Relaxed structures: AgAl2S3I

In AgAl2S3I, every Ag atom was replaced by Na, Cu or Au. Each began in the structure of AgAl2S3I, and the atoms and the lattice relaxed within its symmetry.

AgAl2S3I (Cm), relaxed in PBEsol (VASP):
{"group": "Cm", "cell": {"a": 12.747, "b": 3.726, "c": 7.085, "beta": 99.25}, "sites": [["Ag", "2a", 0.0025, 0, 0.9912], ["Al", "2a", 0.0106, 0.5, 0.481], ["Al", "2a", 0.2634, 0, 0.7091], ["I", "2a", 0.2238, 0, 0.0475], ["S", "2a", 0.1956, 0.5, 0.539], ["S", "2a", 0.4416, 0, 0.7565], ["S", "2a", 0.4566, 0.5, 0.3153]]}

AgAl2S3I (Cm), relaxed in LDA (our DFT code):
{"group": "Cm", "cell": {"a": 12.629, "b": 3.701, "c": 6.946, "beta": 99.45}, "sites": [["Ag", "2a", 0.0041, 0, 0.9897], ["Al", "2a", 0.0102, 0.5, 0.4791], ["Al", "2a", 0.2634, 0, 0.71], ["I", "2a", 0.2242, 0, 0.0531], ["S", "2a", 0.1956, 0.5, 0.5366], ["S", "2a", 0.4421, 0, 0.7586], ["S", "2a", 0.4543, 0.5, 0.3124]]}

NaAl2S3I (Cm), relaxed in HSE06 (our DFT code):
{"group": "Cm", "cell": {"a": 12.558, "b": 3.749, "c": 8.012, "beta": 95.99}, "sites": [["Al", "2a", 0.0164, 0.5, 0.4951], ["Al", "2a", 0.2668, 0, 0.6978], ["I", "2a", 0.223, 0, 0.0034], ["Na", "2a", 0.4638, 0.5, 0.0008], ["S", "2a", 0.202, 0.5, 0.556], ["S", "2a", 0.4438, 0, 0.7403], ["S", "2a", 0.4783, 0.5, 0.3463]]}

NaAl2S3I (Cm), relaxed in PBEsol (VASP):
{"group": "Cm", "cell": {"a": 12.379, "b": 3.727, "c": 7.992, "beta": 96.53}, "sites": [["Al", "2a", 0.0157, 0.5, 0.4955], ["Al", "2a", 0.2681, 0, 0.6971], ["I", "2a", 0.2236, 0, 0.0036], ["Na", "2a", 0.4618, 0.5, 0.0035], ["S", "2a", 0.2043, 0.5, 0.549], ["S", "2a", 0.4481, 0, 0.7449], ["S", "2a", 0.4723, 0.5, 0.3459]]}

NaAl2S3I (Cm), relaxed in LDA (our DFT code):
{"group": "Cm", "cell": {"a": 12.194, "b": 3.693, "c": 7.827, "beta": 96.98}, "sites": [["Al", "2a", 0.0145, 0.5, 0.4931], ["Al", "2a", 0.2678, 0, 0.6987], ["I", "2a", 0.2247, 0, 0.0094], ["Na", "2a", 0.4654, 0.5, 0.0025], ["S", "2a", 0.2045, 0.5, 0.5459], ["S", "2a", 0.4497, 0, 0.7475], ["S", "2a", 0.4673, 0.5, 0.3424]]}

CuAl2S3I (Cm), relaxed in PBEsol (VASP):
{"group": "Cm", "cell": {"a": 12.602, "b": 3.715, "c": 6.609, "beta": 100.33}, "sites": [["Al", "2a", 0.0128, 0.5, 0.477], ["Al", "2a", 0.2674, 0, 0.7168], ["Cu", "2a", 0.4984, 0.5, 0.9755], ["I", "2a", 0.2096, 0, 0.0613], ["S", "2a", 0.2002, 0.5, 0.5317], ["S", "2a", 0.4494, 0, 0.7813], ["S", "2a", 0.4562, 0.5, 0.296]]}

CuAl2S3I (Cm), relaxed in r2SCAN (our DFT code):
{"group": "Cm", "cell": {"a": 12.715, "b": 3.737, "c": 6.69, "beta": 100.14}, "sites": [["Al", "2a", 0.0131, 0.5, 0.4779], ["Al", "2a", 0.2672, 0, 0.7161], ["Cu", "2a", 0.497, 0.5, 0.9744], ["I", "2a", 0.2095, 0, 0.0562], ["S", "2a", 0.1991, 0.5, 0.5387], ["S", "2a", 0.4473, 0, 0.7765], ["S", "2a", 0.4609, 0.5, 0.2998]]}

CuAl2S3I (Cm), relaxed in LDA (our DFT code):
{"group": "Cm", "cell": {"a": 12.473, "b": 3.686, "c": 6.517, "beta": 100.5}, "sites": [["Al", "2a", 0.0123, 0.5, 0.476], ["Al", "2a", 0.2677, 0, 0.7173], ["Cu", "2a", 0.499, 0.5, 0.975], ["I", "2a", 0.2097, 0, 0.0641], ["S", "2a", 0.2003, 0.5, 0.53], ["S", "2a", 0.4503, 0, 0.7836], ["S", "2a", 0.4546, 0.5, 0.2937]]}

AuAl2S3I (Cm), unstable to distortion according to a learned potential, relaxed in HSE06 (our DFT code):
{"group": "Cm", "cell": {"a": 12.888, "b": 3.755, "c": 7.127, "beta": 99.65}, "sites": [["Al", "2a", 0.0143, 0.5, 0.4821], ["Al", "2a", 0.2654, 0, 0.7077], ["Au", "2a", 0.4936, 0.5, 0.999], ["I", "2a", 0.2212, 0, 0.0376], ["S", "2a", 0.1969, 0.5, 0.5417], ["S", "2a", 0.4423, 0, 0.7521], ["S", "2a", 0.4603, 0.5, 0.3194]]}

AuAl2S3I (Cm), unstable to distortion according to a learned potential, relaxed in PBEsol (VASP):
{"group": "Cm", "cell": {"a": 12.749, "b": 3.741, "c": 6.972, "beta": 100.15}, "sites": [["Al", "2a", 0.0138, 0.5, 0.4788], ["Al", "2a", 0.266, 0, 0.7096], ["Au", "2a", 0.496, 0.5, 0.9975], ["I", "2a", 0.2214, 0, 0.0475], ["S", "2a", 0.1983, 0.5, 0.5338], ["S", "2a", 0.4451, 0, 0.7582], ["S", "2a", 0.4533, 0.5, 0.3142]]}

AuAl2S3I (Cm), unstable to distortion according to a learned potential, relaxed in LDA (our DFT code):
{"group": "Cm", "cell": {"a": 12.627, "b": 3.717, "c": 6.864, "beta": 100.15}, "sites": [["Al", "2a", 0.0129, 0.5, 0.4769], ["Al", "2a", 0.2654, 0, 0.7105], ["Au", "2a", 0.4985, 0.5, 0.9947], ["I", "2a", 0.2225, 0, 0.0534], ["S", "2a", 0.1979, 0.5, 0.533], ["S", "2a", 0.445, 0, 0.7591], ["S", "2a", 0.4517, 0.5, 0.312]]}

NaAl2S3I (Cm), held on the lattice of AgAl2S3I, relaxed in HSE06 (our DFT code):
{"group": "Cm", "cell": {"a": 12.863, "b": 3.746, "c": 7.307, "beta": 98.61}, "sites": [["Al", "2a", 0.0112, 0.5, 0.489], ["Al", "2a", 0.263, 0, 0.7], ["I", "2a", 0.2296, 0, 0.0331], ["Na", "2a", 0.4953, 0.5, 0.9932], ["S", "2a", 0.1939, 0.5, 0.5446], ["S", "2a", 0.437, 0, 0.7453], ["S", "2a", 0.464, 0.5, 0.3344]]}

NaAl2S3I (Cm), held on the lattice of AgAl2S3I, relaxed in PBEsol (VASP):
{"group": "Cm", "cell": {"a": 12.747, "b": 3.726, "c": 7.085, "beta": 99.25}, "sites": [["Al", "2a", 0.0095, 0.5, 0.4862], ["Al", "2a", 0.2626, 0, 0.6982], ["I", "2a", 0.2336, 0, 0.0436], ["Na", "2a", 0.0031, 0, 0.9972], ["S", "2a", 0.1937, 0.5, 0.5315], ["S", "2a", 0.4383, 0, 0.7518], ["S", "2a", 0.4532, 0.5, 0.331]]}

NaAl2S3I (Cm), held on the lattice of AgAl2S3I, relaxed in LDA (our DFT code):
{"group": "Cm", "cell": {"a": 12.63, "b": 3.701, "c": 6.946, "beta": 99.44}, "sites": [["Al", "2a", 0.0092, 0.5, 0.4844], ["Al", "2a", 0.2626, 0, 0.6986], ["I", "2a", 0.2335, 0, 0.0483], ["Na", "2a", 0.0053, 0, 0.997], ["S", "2a", 0.1938, 0.5, 0.5283], ["S", "2a", 0.4389, 0, 0.7545], ["S", "2a", 0.4507, 0.5, 0.3285]]}
